Relaxed crystal structures

KAgBr2 (P4/mmm), relaxed in r2SCAN:
{"group": "P4/mmm", "cell": {"a": 4.37, "c": 6.157}, "sites": [["Ag", "1a", 0, 0, 0], ["K", "1d", 0.5, 0.5, 0.5], ["Br", "1c", 0.5, 0.5, 0], ["Br", "1b", 0, 0, 0.5]]}

KAgBr2 (R-3m), relaxed in r2SCAN:
{"group": "R-3m", "cell": {"a": 4.371, "c": 21.219}, "sites": [["Ag", "3a", 0, 0, 0], ["K", "3b", 0, 0, 0.5], ["Br", "6c", 0, 0, 0.2623]]}

Ag2PbBr4 (I4/mmm), relaxed in r2SCAN:
{"group": "I4/mmm", "cell": {"a": 5.91, "c": 11.663}, "sites": [["Pb", "2a", 0, 0, 0], ["Ag", "4d", 0, 0.5, 0.25], ["Br", "4c", 0, 0.5, 0], ["Br", "4e", 0, 0, 0.2586]]}

Ag2PbBr4 (P4/mmm), relaxed in r2SCAN:
{"group": "P4/mmm", "cell": {"a": 5.855, "c": 6.055}, "sites": [["Pb", "1a", 0, 0, 0], ["Ag", "2e", 0, 0.5, 0.5], ["Br", "2f", 0, 0.5, 0], ["Br", "1b", 0, 0, 0.5], ["Br", "1d", 0.5, 0.5, 0.5]]}

Ag2PbBr4 (I4/mmm), no spin, relaxed in r2SCAN:
{"group": "I4/mmm", "cell": {"a": 5.933, "c": 11.618}, "sites": [["Ag", "4d", 0, 0.5, 0.25], ["Pb", "2a", 0, 0, 0], ["Br", "4c", 0, 0.5, 0], ["Br", "4e", 0, 0, 0.2592]]}

Ag2PbBr4 (Cccm), no spin, relaxed in r2SCAN:
{"group": "Cccm", "cell": {"a": 11.734, "b": 8.564, "c": 8.305}, "sites": [["Pb", "4e", 0.25, 0.25, 0], ["Ag", "4a", 0, 0, 0.25], ["Ag", "4b", 0, 0.5, 0.25], ["Br", "8g", 0.2706, 0, 0.25], ["Br", "8l", -0.0062, 0.2278, 0]]}

SrAg2Br4 (I4/mmm), relaxed in r2SCAN:
{"group": "I4/mmm", "cell": {"a": 5.951, "c": 11.583}, "sites": [["Sr", "2a", 0, 0, 0], ["Ag", "4d", 0, 0.5, 0.25], ["Br", "4c", 0, 0.5, 0], ["Br", "4e", 0, 0, 0.2605]]}

Ag2PbBr4 (C2/m), relaxed in r2SCAN:
{"group": "C2/m", "cell": {"a": 13.863, "b": 4.3, "c": 7.041, "beta": 98.65}, "sites": [["Pb", "2a", 0, 0, 0], ["Ag", "4i", 0.7375, 0, 0.2665], ["Br", "4i", 0.1305, 0, 0.3832], ["Br", "4i", 0.6349, 0, 0.8763]]}

Ag2PbBr4 (Cmmm), relaxed in r2SCAN:
{"group": "Cmmm", "cell": {"a": 8.105, "b": 11.714, "c": 4.257}, "sites": [["Pb", "2a", 0, 0, 0], ["Ag", "4f", 0.25, 0.25, 0.5], ["Br", "4h", 0.2639, 0, 0.5], ["Br", "4i", 0, 0.2579, 0]]}
